Relaxed point defects in BaGeN2 (Cmce)

Each is one defect in a periodic cell, named by the atoms that it adds and removes. Nearby atoms may have rearranged, and its site needn't be the most stable one. Unless it was free, the lattice is the bulk crystal's, which may come from another functional.

One interstitial Ge atom (Ba12Ge13N24, charge +2), loosely relaxed in r2SCAN:
49
Lattice="5.8067 0 -7.7011 -2.9034 -5.9334 -7.7011 -2.9034 5.9334 -7.7011" pbc="T T T"
Ge 0.03 -0.597 -20.425
N 0.028 1.255 -19.979
N -0.216 -1.111 -18.631
Ge 0.006 0.712 -18.135
N 1.45 1.475 -17.304
N -1.43 1.473 -17.201
Ge -2.896 0.643 -16.388
Ba 0.032 -1.884 -16.258
N -2.95 -1.236 -16.113
Ba 2.945 -3.891 -14.879
Ba 0.038 2.071 -14.85
N 2.894 1.163 -14.678
N -2.867 1.125 -14.563
Ge -2.909 -0.74 -14.274
Ge 2.94 -0.687 -14.349
N 1.335 -1.449 -13.66
N -1.295 -1.492 -13.621
N 1.483 4.626 -13.641
Ge 0.028 -2.99 -13.393
N -4.284 -1.526 -13.344
Ge 0.02 -0.524 -12.651
N -0.027 1.271 -12.282
Ba 2.997 2.118 -12.152
Ba -3.003 2.065 -12.068
Ba 0.003 -5.198 -11.686
Ba 2.706 -2.084 -11.062
Ba -2.62 -2.145 -11.037
Ba -0.049 3.626 -10.937
N 0.062 -1.103 -10.836
Ge 0.005 0.706 -10.399
N 1.434 1.632 -9.672
N 4.362 1.616 -9.665
N -1.457 1.507 -9.61
N -1.479 -4.511 -9.501
Ge 2.89 0.831 -8.927
Ge -2.897 0.652 -8.837
N -2.826 -1.211 -8.481
N 2.844 -0.987 -8.517
Ba 0.023 -2.039 -8.259
Ba -2.911 3.913 -8.303
Ba -0.048 2.013 -7.179
N 2.886 1.441 -7.018
Ge 2.889 -0.565 -6.703
N 1.459 -1.335 -5.83
N -1.501 -1.508 -5.722
Ge -0.042 -0.638 -4.97
N -0.007 1.207 -4.549
N 0.048 -1.175 -3.134
Ge -0.041 0.669 -2.697

One interstitial Ge atom (Ba12Ge13N24, charge +3, atomic moments summing to 0.7 μB), loosely relaxed in r2SCAN:
49
Lattice="5.8067 0 -7.7011 -2.9034 -5.9334 -7.7011 -2.9034 5.9334 -7.7011" pbc="T T T"
Ge 0.057 -0.626 -20.385
N 0.065 1.229 -19.973
N 0.097 -1.159 -18.56
Ge 0.086 0.686 -18.135
N 1.43 1.674 -17.375
N -1.373 1.311 -17.17
Ge -2.895 0.581 -16.42
Ba 0.009 -1.961 -16.085
N -2.964 -1.283 -16.144
Ba 2.618 4.106 -15.988
Ba 2.846 -3.831 -14.804
N 2.715 1.222 -14.783
Ba -0.036 2.049 -14.845
N -2.812 1.01 -14.579
Ge -2.927 -0.842 -14.278
Ge 2.862 -0.608 -14.339
Ge -1.507 -3.672 -13.728
N -1.398 -1.763 -13.454
N -4.387 -1.602 -13.487
N 1.533 -1.621 -13.538
N 1.452 4.564 -13.46
Ge 0.126 -0.827 -12.706
N 0.061 1.03 -12.38
Ba -2.871 2.073 -12.164
Ba 2.935 2.072 -12.206
Ba 0.404 -3.902 -11.615
Ba 3.095 -1.905 -11.058
Ba 0.045 3.918 -11.063
Ba -2.878 -1.963 -10.954
N 0.179 -1.314 -10.854
Ge 0.032 0.546 -10.549
N -1.608 1.162 -9.964
N 1.361 1.531 -9.662
N 4.34 1.535 -9.689
N -1.406 -4.389 -9.475
Ge -3.065 0.636 -8.926
Ge 2.836 0.766 -8.89
N -2.979 -1.189 -8.45
N 2.888 -1.013 -8.395
Ba -0.013 -1.98 -8.227
Ba -0.711 2.139 -7.795
N 2.861 1.318 -6.827
Ge 2.885 -0.61 -6.54
N 1.47 -1.499 -5.793
N -1.415 -1.212 -5.805
Ge 0.102 -0.548 -5.031
N 0.391 1.345 -4.684
N 0.05 -0.996 -3.189
Ge 0.1 0.775 -2.659

One interstitial Ge atom (Ba12Ge13N24, charge +1, atomic moments summing to 0.7 μB), loosely relaxed in r2SCAN:
49
Lattice="5.8067 0 -7.7011 -2.9034 -5.9334 -7.7011 -2.9034 5.9334 -7.7011" pbc="T T T"
Ge 0.01 -0.653 -20.474
N 0.012 1.214 -20.039
N -0.163 -1.145 -18.67
Ge 0.009 0.689 -18.199
N -1.421 1.445 -17.251
N 1.446 1.438 -17.34
Ge -2.919 0.666 -16.449
Ba 0.031 -1.765 -16.252
N -2.936 -1.195 -16.106
Ba 2.91 -3.85 -14.903
Ba 0.04 1.995 -14.852
N 2.934 1.227 -14.703
N -2.936 1.208 -14.63
Ge -2.921 -0.647 -14.277
Ge 2.959 -0.614 -14.329
N -1.329 -1.299 -13.552
N 1.478 4.436 -13.601
Ge 0.048 -2.879 -13.542
N 1.392 -1.261 -13.549
N -4.281 -1.519 -13.401
Ge 0.022 -0.451 -12.573
N 0.009 1.347 -12.203
Ba -2.971 2.07 -12.092
Ba 2.964 2.096 -12.114
Ba -0.012 -5.102 -11.814
Ba -2.611 -2.133 -11.057
Ba 2.691 -2.09 -11.078
Ba -0.036 3.69 -10.94
N 0.036 -1.054 -10.773
Ge 0.017 0.759 -10.333
N -1.488 -4.478 -9.567
N 4.337 1.534 -9.627
N -1.462 1.576 -9.598
N 1.454 1.62 -9.563
Ge -2.881 0.675 -8.847
Ge 2.887 0.728 -8.833
N -2.837 -1.181 -8.463
N 2.838 -1.156 -8.537
Ba -2.909 3.889 -8.3
Ba 0.024 -2.058 -8.245
Ba -0.015 2.071 -7.153
N 2.892 1.127 -6.944
Ge 2.883 -0.763 -6.691
N -1.486 -1.501 -5.759
N 1.454 -1.494 -5.764
Ge -0.03 -0.673 -4.977
N -0.026 1.181 -4.565
N 0.032 -1.191 -3.135
Ge -0.055 0.652 -2.709

N in place of one Ba atom (Ba11Ge12N25, charge +1), loosely relaxed in r2SCAN:
48
Lattice="5.8067 0 -7.7011 -2.9034 -5.9334 -7.7011 -2.9034 5.9334 -7.7011" pbc="T T T"
Ge 0.035 -0.898 -20.277
N 0.014 -1.285 -18.447
Ge 0.005 0.43 -17.791
N -1.517 1.338 -17.651
N 1.416 1.452 -17.391
Ge -2.977 0.685 -16.6
N -3.138 -1.147 -16.092
Ba 0.438 -2.349 -15.752
N 3.083 -4.593 -14.761
N -2.544 1.249 -14.832
Ba 0.057 2.073 -14.792
N 2.921 1.257 -14.678
Ge -2.743 -0.554 -14.346
Ge 2.939 -0.641 -14.259
N 2.675 -4.056 -13.87
N -1.386 -1.553 -13.601
N 1.476 4.462 -13.408
N 1.506 -1.338 -13.339
N -4.074 -0.738 -13.028
Ge -0.046 -0.646 -12.662
N -0.123 1.201 -12.253
Ba -0.127 -3.877 -12.177
Ba -2.896 2.026 -12.205
Ba 2.837 1.79 -12.006
Ba 2.852 -2.051 -10.951
Ba -2.841 -2.047 -10.925
Ba -0.041 3.858 -10.91
N -0.104 -1.209 -10.819
Ge -0.085 0.637 -10.41
N -1.417 -4.355 -9.748
N 4.261 1.41 -9.655
N -1.501 1.579 -9.666
N 1.405 1.37 -9.617
Ge 2.858 0.566 -8.798
Ge -2.873 0.724 -8.803
N 2.918 -1.286 -8.369
N -2.899 -1.108 -8.415
Ba -2.925 3.999 -8.275
Ba -0.223 -2.129 -8.162
Ba 0.038 2.064 -7.194
N 2.706 1.102 -6.961
Ge 2.834 -0.705 -6.547
N 1.473 -1.547 -5.653
N -1.438 -1.422 -5.702
Ge 0.017 -0.627 -4.914
N -0.028 1.237 -4.551
N 0.024 -1.159 -3.077
Ge -0.014 0.701 -2.681

N in place of one Ba atom (Ba11Ge12N25, charge -1), loosely relaxed in r2SCAN:
48
Lattice="5.8067 0 -7.7011 -2.9034 -5.9334 -7.7011 -2.9034 5.9334 -7.7011" pbc="T T T"
Ge 0.02 -0.584 -20.348
N 0.081 1.222 -19.911
N 0.136 -1.198 -18.492
Ge 0.138 0.663 -18.086
N 1.551 1.634 -17.36
N -1.283 1.443 -17.229
Ge -2.767 0.596 -16.558
N -2.906 -1.247 -16.13
N 2.339 -3.777 -15.966
Ba 0.128 -2.047 -15.828
Ba -0.058 2.076 -14.877
N -2.789 1.147 -14.722
N 2.879 1.247 -14.656
Ge -2.922 -0.673 -14.297
Ge 2.817 -0.652 -14.3
N -4.384 -1.476 -13.482
N -1.491 -1.497 -13.447
N 1.386 -1.359 -13.407
N 1.391 4.547 -13.354
Ge -0.089 -0.605 -12.631
Ba 0.334 -3.865 -12.251
N -0.103 1.246 -12.246
Ba -3.009 2.064 -12.208
Ba 2.831 2.136 -12.203
Ba -2.856 -2.052 -11.059
Ba 2.862 -1.997 -10.96
Ba -0.067 3.889 -10.973
N -0.073 -1.17 -10.775
Ge 0.01 0.676 -10.41
N -1.118 -4.589 -9.994
N 1.637 1.436 -9.836
N -1.332 1.565 -9.513
N 4.743 1.361 -9.06
Ge -2.864 0.78 -8.814
Ge 2.79 0.618 -8.693
N -3.001 -1.055 -8.475
N 2.97 -1.212 -8.36
Ba -0.528 -2.329 -8.162
Ba -2.938 3.989 -8.204
Ba -0.049 2.08 -7.096
N 2.542 1.133 -6.921
Ge 2.799 -0.697 -6.502
N 1.342 -1.536 -5.754
N -1.555 -1.43 -5.745
Ge -0.106 -0.65 -4.984
N -0.222 1.211 -4.494
N -0.024 -1.227 -3.133
Ge 0.218 0.59 -2.764

N in place of one Ba atom (Ba11Ge12N25, charge -3), loosely relaxed in r2SCAN:
48
Lattice="5.8067 0 -7.7011 -2.9034 -5.9334 -7.7011 -2.9034 5.9334 -7.7011" pbc="T T T"
Ge -0.014 -0.619 -20.37
N 0.038 1.192 -19.917
N 0.116 -1.216 -18.509
Ge 0.099 0.643 -18.094
N 1.492 1.636 -17.365
N -1.298 1.413 -17.204
N 2.106 -3.867 -16.732
Ge -2.789 0.546 -16.56
N -2.889 -1.302 -16.102
Ba 0.165 -2.161 -15.837
N 2.667 -3.548 -15.727
Ba -0.021 2.053 -14.875
N -2.774 1.102 -14.718
N 2.86 1.285 -14.623
Ge -2.907 -0.719 -14.287
Ge 2.837 -0.63 -14.311
N -4.384 -1.494 -13.469
N -1.479 -1.555 -13.439
N 1.402 -1.327 -13.394
N 1.374 4.518 -13.403
Ge -0.097 -0.622 -12.624
Ba 0.278 -3.933 -12.281
N -0.174 1.223 -12.25
Ba -3.041 2.056 -12.2
Ba 2.822 2.048 -12.076
Ba -2.852 -2.058 -11.043
Ba -0.107 3.906 -10.992
Ba 2.884 -1.998 -10.938
N -0.115 -1.161 -10.769
Ge -0.067 0.702 -10.394
N -1.103 -4.797 -10.082
N 1.433 1.466 -9.666
N -1.439 1.647 -9.58
Ge 2.936 0.565 -8.899
Ge -2.901 0.841 -8.802
N -2.951 -0.982 -8.491
N 2.769 -1.348 -8.367
Ba -0.412 -2.307 -8.162
Ba -2.982 4.036 -8.223
Ba 0.011 2.009 -7.164
N 2.686 1.105 -7.026
Ge 2.774 -0.713 -6.593
N 1.332 -1.526 -5.775
N -1.534 -1.404 -5.771
Ge -0.084 -0.651 -4.952
N -0.221 1.191 -4.485
N 0.013 -1.321 -3.178
Ge 0.047 0.57 -2.656

N in place of one Ba atom (Ba11Ge12N25, charge -2, atomic moments summing to 0.7 μB), loosely relaxed in r2SCAN:
48
Lattice="5.8067 0 -7.7011 -2.9034 -5.9334 -7.7011 -2.9034 5.9334 -7.7011" pbc="T T T"
Ge 0.021 -0.564 -20.337
N 0.077 1.247 -19.895
N 0.144 -1.163 -18.484
Ge 0.143 0.695 -18.07
N 1.531 1.703 -17.346
N -1.299 1.43 -17.212
Ge -2.757 0.534 -16.548
N 2.362 -3.657 -16.173
N -2.887 -1.298 -16.095
Ba 0.234 -2.095 -15.834
Ba -0.096 2.108 -14.854
N -2.789 1.1 -14.707
N 2.885 1.35 -14.618
Ge -2.898 -0.714 -14.266
Ge 2.823 -0.552 -14.275
N -1.474 -1.551 -13.424
N -4.373 -1.47 -13.437
N 1.414 -1.293 -13.365
N 1.388 4.563 -13.312
Ge -0.106 -0.615 -12.604
Ba 0.295 -3.875 -12.231
N -0.137 1.231 -12.209
Ba -2.996 2.063 -12.181
Ba 2.872 2.14 -12.137
Ba -2.91 -2.093 -10.978
Ba 2.853 -1.986 -10.951
Ba -0.09 3.889 -10.963
N -0.132 -1.184 -10.75
Ge -0.006 0.658 -10.367
N -1.103 -4.748 -10.041
N 1.64 1.355 -9.821
N -1.339 1.615 -9.512
N 4.666 1.371 -9.294
Ge -2.876 0.88 -8.779
Ge 2.912 0.622 -8.722
N -3.031 -0.93 -8.45
N 3.038 -1.22 -8.359
Ba -0.786 -2.498 -8.194
Ba -2.929 4.07 -8.174
Ba 0.018 2.062 -7.12
N 2.616 1.139 -6.94
Ge 2.82 -0.693 -6.525
N 1.367 -1.561 -5.791
N -1.564 -1.414 -5.774
Ge -0.079 -0.678 -5.032
N -0.158 1.169 -4.553
N -0.052 -1.27 -3.183
Ge 0.156 0.557 -2.781

N in place of one Ba atom (Ba11Ge12N25, charge -4, atomic moments summing to 0.6 μB), loosely relaxed in r2SCAN:
48
Lattice="5.8067 0 -7.7011 -2.9034 -5.9334 -7.7011 -2.9034 5.9334 -7.7011" pbc="T T T"
Ge -0.004 -0.624 -20.361
N 0.06 1.187 -19.912
N 0.121 -1.217 -18.5
Ge 0.102 0.643 -18.087
N 1.472 1.662 -17.362
N -1.305 1.399 -17.206
N 2.127 -3.985 -16.738
Ge -2.799 0.539 -16.567
N -2.914 -1.299 -16.093
Ba 0.237 -2.232 -15.849
N 2.758 -3.559 -15.735
Ba -0.052 2.06 -14.873
N -2.785 1.097 -14.716
N 2.841 1.295 -14.61
Ge -2.9 -0.726 -14.281
Ge 2.824 -0.622 -14.295
N -4.374 -1.5 -13.453
N -1.462 -1.563 -13.446
N 1.411 -1.332 -13.351
N 1.357 4.558 -13.369
Ge -0.102 -0.619 -12.602
Ba 0.32 -3.944 -12.347
N -0.179 1.234 -12.247
Ba -3.039 2.065 -12.19
Ba 2.823 2.041 -12.062
Ba -2.861 -2.09 -10.996
Ba -0.111 3.933 -10.982
Ba 2.894 -2.013 -10.911
N -0.121 -1.125 -10.742
Ge -0.072 0.746 -10.376
N -1.069 -4.831 -10.147
N 1.369 1.585 -9.612
N -1.472 1.661 -9.573
Ge 2.945 0.558 -9.029
Ge -2.931 0.864 -8.788
N -2.995 -0.954 -8.48
N 2.838 -1.389 -8.361
Ba -0.481 -2.339 -8.154
Ba -2.984 4.049 -8.216
Ba 0.016 2.015 -7.168
N 2.695 1.104 -7.095
Ge 2.779 -0.696 -6.635
N 1.324 -1.495 -5.81
N -1.536 -1.405 -5.783
Ge -0.089 -0.645 -4.954
N -0.232 1.187 -4.473
N 0.011 -1.349 -3.196
Ge 0.052 0.563 -2.641

N in place of one Ge atom (Ba12Ge11N25, charge +1), loosely relaxed in r2SCAN:
48
Lattice="5.8067 0 -7.7011 -2.9034 -5.9334 -7.7011 -2.9034 5.9334 -7.7011" pbc="T T T"
Ge -0.019 -0.56 -20.221
N -0.037 1.26 -19.643
N 0.016 -0.723 -18.323
N -0.011 0.743 -18.166
N -1.198 1.311 -17.481
N 1.196 1.353 -17.54
Ge -2.778 0.559 -16.614
N -2.937 -1.266 -16.116
Ba 0 -2.011 -15.946
Ba 2.91 -3.936 -14.851
Ba -0.039 2.035 -14.911
N -2.771 1.199 -14.795
N 2.731 1.184 -14.78
Ge 2.858 -0.674 -14.317
Ge -2.884 -0.641 -14.3
N -1.453 -1.502 -13.511
N 1.453 -1.507 -13.447
N -4.377 -1.299 -13.401
N 1.454 4.516 -13.317
Ge -0.016 -0.678 -12.675
N -0.024 1.181 -12.277
Ba 2.852 1.987 -12.159
Ba 0.026 -3.897 -12.092
Ba -2.94 2.007 -12.133
Ba -2.894 -2.047 -11.031
Ba 2.921 -2.048 -10.951
Ba -0.084 3.87 -11.011
N -0.05 -1.22 -10.828
Ge -0.073 0.636 -10.431
N -1.351 -4.496 -9.651
N -1.602 1.438 -9.678
N 1.419 1.42 -9.618
N 4.386 1.491 -9.602
Ge -3.083 0.58 -8.919
Ge 2.92 0.649 -8.804
N -2.967 -1.252 -8.442
N 2.975 -1.209 -8.376
Ba -0.031 -2.037 -8.242
Ba -2.886 3.902 -8.206
Ba 0.016 2.001 -7.171
N 2.932 1.197 -6.962
Ge 2.917 -0.656 -6.536
N 1.439 -1.484 -5.79
N -1.459 -1.447 -5.829
Ge -0.011 -0.657 -4.981
N -0.037 1.2 -4.581
N 0.012 -1.199 -3.131
Ge 0.031 0.662 -2.735

N in place of one Ge atom (Ba12Ge11N25, charge -1), loosely relaxed in r2SCAN:
48
Lattice="5.8067 0 -7.7011 -2.9034 -5.9334 -7.7011 -2.9034 5.9334 -7.7011" pbc="T T T"
Ge -0.01 -0.553 -20.19
N -0.013 1.296 -20.192
N 0.034 -1.577 -18.661
N -1.135 1.46 -17.301
N 1.129 1.469 -17.28
N -0.005 0.815 -16.995
Ge -2.783 0.635 -16.559
Ba 0.001 -1.945 -16.15
N -2.867 -1.193 -16.16
Ba 2.884 -3.897 -14.93
N -2.77 1.237 -14.753
N 2.801 1.216 -14.713
Ba -0.021 2.182 -14.605
Ge 2.863 -0.653 -14.285
Ge -2.885 -0.633 -14.303
N -1.46 -1.506 -13.504
N -4.373 -1.337 -13.522
N 1.455 -1.48 -13.437
N 1.433 4.548 -13.447
Ge -0.031 -0.689 -12.677
N -0.096 1.167 -12.256
Ba 0.174 -3.933 -12.194
Ba -3.117 1.976 -12.153
Ba 2.892 1.994 -12.074
Ba -2.955 -2.073 -11.088
Ba 0.015 3.862 -11.053
Ba 2.9 -2.143 -11.031
N -0.043 -1.221 -10.828
Ge -0.113 0.633 -10.431
N -1.276 -4.496 -9.765
N -1.655 1.466 -9.733
N 1.354 1.427 -9.612
N 4.398 1.404 -9.64
Ge 2.876 0.643 -8.864
Ge -3.038 0.648 -8.826
N 2.895 -1.206 -8.45
N -2.958 -1.186 -8.442
Ba -0.028 -2.022 -8.262
Ba -2.896 3.967 -8.158
Ba 0.046 2.074 -7.152
N 2.848 1.214 -7.035
Ge 2.904 -0.63 -6.602
N -1.454 -1.461 -5.842
N 1.428 -1.482 -5.837
Ge -0.003 -0.676 -5.001
N 0.022 1.18 -4.604
N 0.013 -1.223 -3.155
Ge 0.069 0.632 -2.768

N in place of one Ge atom (Ba12Ge11N25, charge -3), loosely relaxed in r2SCAN:
48
Lattice="5.8067 0 -7.7011 -2.9034 -5.9334 -7.7011 -2.9034 5.9334 -7.7011" pbc="T T T"
Ge -0.036 -0.739 -20.336
N -0.611 0.959 -19.732
N 0.579 -1.834 -19.035
N -1.505 0.448 -18.671
N -1.469 1.381 -17.541
N 1.6 1.538 -17.174
Ba 0.082 -0.789 -16.743
Ge -2.894 0.763 -16.554
N -2.826 -1.106 -16.128
Ba 2.676 -3.928 -14.756
N -2.517 1.387 -14.797
Ba 0.181 2.062 -14.788
N 3.171 1.189 -14.56
Ge -2.903 -0.424 -14.329
Ge 2.905 -0.676 -14.243
N -4.692 -0.365 -14.007
N 1.222 -1.368 -13.787
N 1.418 4.278 -13.457
N -1.771 -1.3 -13.171
Ge -0.069 -0.655 -12.682
N -0.005 1.187 -12.236
Ba -0.135 -3.82 -12.14
Ba 2.968 1.713 -11.953
Ba -2.843 1.871 -11.994
Ba 0.055 3.89 -11.026
Ba 2.975 -2.498 -10.764
Ba -2.754 -2.181 -10.798
N 0.128 -1.215 -10.839
Ge 0.088 0.628 -10.406
N 1.504 1.423 -9.553
N -1.29 1.527 -9.578
N -1.523 -4.412 -9.517
N 4.419 1.268 -9.498
Ge 2.909 0.571 -8.746
Ge -2.747 0.766 -8.735
N 2.852 -1.292 -8.365
N -2.723 -1.132 -8.374
Ba -0.016 -2.031 -8.158
Ba -2.835 3.94 -8.219
Ba 0.249 2.188 -7.198
N 2.851 1.068 -6.906
Ge 2.881 -0.772 -6.5
N 1.376 -1.581 -5.763
N -1.596 -1.596 -5.564
Ge -0.048 -0.764 -4.916
N 0.01 1.092 -4.534
N 0.101 -1.287 -3.079
Ge 0.053 0.561 -2.675

N in place of one Ge atom (Ba12Ge11N25, charge -5), loosely relaxed in r2SCAN:
48
Lattice="5.8067 0 -7.7011 -2.9034 -5.9334 -7.7011 -2.9034 5.9334 -7.7011" pbc="T T T"
N 0.108 1.247 -20.266
Ge 0.078 -0.586 -20.169
N 0.173 -1.695 -18.671
N -1.967 0.419 -18.039
N -1.642 1.78 -17.39
N 1.495 1.646 -17.046
Ba -0.052 -0.613 -16.535
Ge -3.058 0.604 -16.542
N -3.107 -1.293 -16.021
Ba 2.524 -3.742 -14.913
Ba 0 2.184 -14.807
N -2.615 1.107 -14.717
Ge -2.843 -0.708 -14.25
Ge 3.069 -0.645 -14.263
N -1.339 -1.585 -13.574
N 1.559 4.496 -13.485
N 1.62 -1.417 -13.404
N -4.22 -1.406 -13.287
Ge 0.057 -0.718 -12.735
N 0.011 1.139 -12.338
Ba 0.066 -3.899 -12.091
Ba -3.034 1.928 -12.123
Ba 2.9 1.931 -12.048
Ba -2.937 -2.136 -10.99
Ba 0.132 3.957 -10.958
Ba 2.975 -2.434 -10.892
N -0.044 -1.229 -10.874
Ge -0.027 0.618 -10.494
N -1.438 1.521 -9.756
N 4.265 1.306 -9.749
N 1.385 1.378 -9.613
N -1.694 -4.434 -9.341
Ge 2.849 0.607 -8.839
Ge -2.827 0.789 -8.783
N 2.88 -1.238 -8.406
N -2.807 -1.104 -8.432
Ba -0.011 -2.137 -8.324
Ba -2.842 3.917 -8.157
Ba 0.208 2.109 -7.202
N 2.865 1.141 -6.992
N -2.572 1.201 -6.902
Ge 2.978 -0.682 -6.555
N -1.332 -1.57 -5.781
N 1.538 -1.547 -5.753
Ge 0.092 -0.731 -4.953
N 0.127 1.128 -4.552
N 0.093 -1.258 -3.106
Ge 0.003 0.583 -2.703

N in place of one Ge atom (Ba12Ge11N25, charge -7), loosely relaxed in r2SCAN:
48
Lattice="5.8067 0 -7.7011 -2.9034 -5.9334 -7.7011 -2.9034 5.9334 -7.7011" pbc="T T T"
Ge -0.013 -0.663 -20.369
N -0.008 1.17 -20.333
N 0.018 -1.587 -18.807
N -1.172 1.586 -17.151
N 1.201 1.609 -17.153
N 0.024 0.865 -16.717
Ge -2.778 0.807 -16.509
N -2.876 -1.076 -16.256
Ba -0.033 -1.725 -16.24
Ba 2.911 -3.759 -14.931
N -2.836 1.172 -14.623
N 2.896 1.243 -14.606
Ba -0.04 2.066 -14.513
Ge -2.915 -0.696 -14.36
Ge 2.907 -0.617 -14.37
N 1.429 -1.44 -13.681
N -4.371 -1.55 -13.628
N 1.392 4.477 -13.604
N -1.499 -1.534 -13.512
Ge 0.018 -0.885 -12.585
Ba 0.153 -4.248 -12.039
N -0.097 0.947 -12.032
Ba -3.101 1.654 -11.978
Ba 2.89 1.981 -12.016
N -2.872 4.032 -11.162
Ba 2.903 -2.321 -11.071
Ba -2.88 -2.161 -11.067
N 0.156 -1.899 -11.09
Ba -0.083 3.78 -11.059
Ge -0.068 0.672 -10.045
N 4.353 1.867 -9.662
N -1.259 -4.203 -9.644
N 1.419 1.868 -9.608
N -1.602 1.826 -9.55
Ge 2.901 0.981 -8.886
Ge -2.996 0.864 -8.79
N 2.934 -0.913 -8.675
N -2.894 -1.014 -8.571
Ba 0.036 -1.977 -8.439
Ba -2.955 3.991 -8.411
N 2.893 1.304 -7.002
Ba 0.023 2.03 -7.046
Ge 2.921 -0.58 -6.774
N 1.439 -1.378 -6.022
N -1.468 -1.495 -5.936
Ge -0.009 -0.856 -4.944
N 0.006 0.979 -4.406
Ge 0.043 0.646 -2.421

N in place of one Ge atom (Ba12Ge11N25, charge +2, atomic moments summing to 0.7 μB), loosely relaxed in r2SCAN:
48
Lattice="5.8067 0 -7.7011 -2.9034 -5.9334 -7.7011 -2.9034 5.9334 -7.7011" pbc="T T T"
Ge -0.022 -0.592 -20.245
N -0.033 1.234 -19.606
N 0.012 -0.764 -18.343
N -0.008 0.689 -18.193
N -1.158 1.287 -17.495
N 1.152 1.312 -17.53
Ge -2.8 0.552 -16.586
N -2.932 -1.263 -16.104
Ba -0.013 -2.021 -15.931
Ba 2.901 -3.927 -14.867
N -2.741 1.201 -14.791
N 2.707 1.184 -14.784
Ba -0.023 2.099 -14.797
Ge 2.848 -0.68 -14.305
Ge -2.868 -0.646 -14.285
N -1.453 -1.513 -13.493
N 1.444 -1.51 -13.444
N -4.371 -1.301 -13.408
N 1.447 4.512 -13.334
Ge -0.017 -0.676 -12.668
N -0.04 1.185 -12.27
Ba -0.038 -3.853 -12.151
Ba -2.88 2.062 -12.181
Ba 2.851 1.963 -12.142
Ba -2.898 -2.047 -11.026
Ba 2.907 -2.029 -10.967
Ba -0.063 3.88 -11.009
N -0.046 -1.212 -10.823
Ge -0.073 0.638 -10.428
N -1.326 -4.498 -9.669
N -1.626 1.436 -9.695
N 1.415 1.435 -9.624
N 4.397 1.491 -9.603
Ge -3.053 0.558 -8.893
Ge 2.918 0.655 -8.816
N -2.962 -1.265 -8.432
N 2.965 -1.201 -8.386
Ba -0.03 -2.02 -8.243
Ba -2.894 3.923 -8.211
Ba 0.011 2.001 -7.173
N 2.934 1.202 -6.971
Ge 2.911 -0.649 -6.548
N 1.441 -1.482 -5.789
N -1.461 -1.435 -5.824
Ge -0.007 -0.65 -4.983
N -0.027 1.208 -4.581
N 0.016 -1.197 -3.135
Ge 0.037 0.658 -2.74

N in place of one Ge atom (Ba12Ge11N25, charge -2, atomic moments summing to 0.6 μB), loosely relaxed in r2SCAN:
48
Lattice="5.8067 0 -7.7011 -2.9034 -5.9334 -7.7011 -2.9034 5.9334 -7.7011" pbc="T T T"
N -0.009 1.258 -20.256
Ge -0.004 -0.582 -20.216
N 0.038 -1.63 -18.703
N -1.17 1.502 -17.301
N 1.166 1.491 -17.284
N -0.008 0.823 -16.933
Ge -2.753 0.675 -16.565
Ba 0.002 -1.891 -16.177
N -2.854 -1.169 -16.177
Ba 2.898 -3.885 -14.945
N -2.809 1.232 -14.731
N 2.829 1.2 -14.683
Ba -0.025 2.169 -14.655
Ge 2.871 -0.661 -14.283
Ge -2.898 -0.632 -14.318
N -1.468 -1.491 -13.496
N -4.372 -1.387 -13.548
N 1.429 4.527 -13.472
N 1.463 -1.479 -13.411
Ge -0.033 -0.685 -12.67
Ba 0.224 -3.949 -12.178
N -0.104 1.171 -12.247
Ba -3.142 1.954 -12.129
Ba 2.891 1.969 -12.076
Ba -2.966 -2.074 -11.091
Ba 0.026 3.869 -11.062
Ba 2.902 -2.197 -10.999
N -0.049 -1.21 -10.818
Ge -0.122 0.646 -10.418
N -1.288 -4.48 -9.757
N -1.635 1.489 -9.687
N 1.352 1.441 -9.609
N 4.399 1.398 -9.64
Ge 2.872 0.66 -8.862
Ge -3.063 0.678 -8.819
N 2.878 -1.189 -8.458
N -2.96 -1.174 -8.443
Ba -0.007 -2.03 -8.261
Ba -2.907 3.951 -8.176
Ba 0.04 2.095 -7.144
N 2.846 1.22 -7.033
Ge 2.904 -0.628 -6.608
N -1.453 -1.49 -5.832
N 1.431 -1.468 -5.832
Ge -0.009 -0.686 -4.999
N 0.01 1.171 -4.602
N 0.013 -1.224 -3.152
Ge 0.076 0.632 -2.764

N in place of one Ge atom (Ba12Ge11N25, charge -4, atomic moments summing to 0.7 μB), loosely relaxed in r2SCAN:
48
Lattice="5.8067 0 -7.7011 -2.9034 -5.9334 -7.7011 -2.9034 5.9334 -7.7011" pbc="T T T"
N 0.067 1.279 -20.285
Ge 0.046 -0.55 -20.175
N 0.057 -1.644 -18.668
N -1.877 0.697 -17.776
N 1.437 1.574 -17.063
Ba 0.021 -0.857 -16.379
Ge -3.138 0.455 -16.438
N -3.118 -1.393 -16.005
Ba 2.541 -3.73 -14.929
Ba 0.006 2.181 -14.835
N -2.55 1.05 -14.748
Ge 3.065 -0.638 -14.268
Ge -2.805 -0.77 -14.211
N -1.332 -1.648 -13.529
N 1.591 -1.422 -13.459
N 1.541 4.514 -13.493
N -4.215 -1.361 -13.244
Ge 0.059 -0.718 -12.731
N -0.006 1.138 -12.346
Ba 0.091 -3.892 -12.163
Ba -3.077 1.894 -12.106
Ba 2.914 1.963 -12.075
Ba 3.004 -2.291 -10.952
Ba -2.92 -2.144 -10.992
Ba 0.114 3.895 -11.008
N -0.022 -1.228 -10.874
Ge -0.034 0.621 -10.499
N 1.358 -3.958 -9.79
N 4.27 1.345 -9.767
N -1.457 1.51 -9.76
N 1.386 1.398 -9.641
N -1.669 -4.499 -9.324
Ge 2.853 0.629 -8.866
Ge -2.852 0.771 -8.799
N 2.894 -1.216 -8.427
N -2.798 -1.12 -8.43
Ba 0.004 -2.103 -8.3
Ba -2.873 3.883 -8.158
Ba 0.182 2.046 -7.203
N 2.867 1.166 -7.026
N -2.599 1.207 -6.916
Ge 2.976 -0.66 -6.583
N -1.338 -1.555 -5.775
N 1.537 -1.535 -5.783
Ge 0.101 -0.733 -4.955
N 0.139 1.125 -4.547
N 0.111 -1.259 -3.106
Ge -0.006 0.581 -2.71
